Relaxed structures: P-3m1 La2O3(0001) on P-6m2 GaSe(0001)

1 cell of La2O3(0001) on 1 of GaSe(0001), with [2-1-10] along [11-20]; the film is strained by −4.2% and −4.2% in the plane and +5.2% along its normal. The learned potential PET-MAD placed the film on the substrate, for up to three pairs of terminations. DFT then relaxed up to 6 Å on each side of the interface, with the rest of the substrate held and the rest of the film rigid, and the same atoms of each slab alone.

The interface (8 Ga, 6 La, 9 O and 8 Se atoms), relaxed in r2SCAN+rVV10:
31
Lattice="3.7598 0 0 -1.8799 3.2561 0 0 0 64" pbc="T T F"
Se -0.001 0.003 7.511
Ga -0.002 2.173 8.673
Ga 0.001 2.171 11.113
Se 0 0 12.274
Se 1.88 1.085 15.541
Ga 0 0 16.699
Ga 0 0 19.131
Se 1.88 1.085 20.29
Se 0 0 23.556
Ga 0 2.171 24.714
Ga 0 2.171 27.145
Se 0 0 28.302
Se 1.88 1.085 31.569
Ga 0 0 32.727
Ga 3.759 0.001 35.158
Se 1.879 1.086 36.296
O 1.877 3.249 39.062
La 1.878 1.079 39.787
O -0.006 2.163 41.369
La 1.873 3.246 42.941
O 1.873 1.076 43.679
O 1.873 3.246 45.464
La 1.873 1.076 46.196
O -0.006 2.162 47.772
La 1.873 3.247 49.347
O 1.873 1.075 50.078
O 1.874 3.248 51.844
La 1.871 1.075 52.59
O -0.002 2.169 54.162
La 1.872 3.246 55.759
O 1.873 1.076 56.495

The strained slab of P-3m1 La2O3(0001) alone (6 La and 9 O atoms), relaxed in r2SCAN+rVV10:
15
Lattice="3.7598 0 0 -1.8799 3.2561 0 0 0 30.72" pbc="T T F"
O 1.87 3.245 6.645
La 1.87 1.074 7.367
O -0.01 2.159 8.952
La 1.87 3.244 10.527
O 1.87 1.073 11.263
O 1.87 3.244 13.053
La 1.87 1.073 13.785
O -0.009 2.159 15.361
La 1.87 3.244 16.936
O 1.87 1.073 17.666
O 1.871 3.245 19.433
La 1.868 1.072 20.18
O -0.005 2.166 21.751
La 1.869 3.243 23.348
O 1.87 1.073 24.084

The interface (8 Ga, 6 La, 9 O and 8 Se atoms), relaxed in r2SCAN+rVV10:
31
Lattice="3.7598 0 0 -1.8799 3.2561 0 0 0 64" pbc="T T F"
Se 1.879 1.089 7.511
Ga 3.757 0.003 8.673
Ga 0.001 0 11.114
Se 1.88 1.085 12.274
Se 0 0 15.541
Ga 0 2.171 16.699
Ga 0 2.171 19.13
Se 0 0 20.287
Se 1.88 1.085 23.554
Ga 0 0 24.712
Ga 0 0 27.144
Se 1.88 1.085 28.302
Se 0 0 31.569
Ga 0 2.171 32.726
Ga -0.001 2.169 35.157
Se 1.879 3.254 36.296
O 0.002 2.155 39.061
La 1.881 3.24 39.785
O 1.882 1.069 41.367
La 0.001 2.152 42.94
O 1.881 3.238 43.677
O 0.001 2.152 45.463
La 1.881 3.237 46.194
O 1.883 1.067 47.771
La 0.002 2.152 49.346
O 1.881 3.237 50.076
O 0.003 2.153 51.843
La 1.879 3.237 52.589
O 1.886 1.074 54.161
La 0 2.151 55.758
O 1.881 3.237 56.494
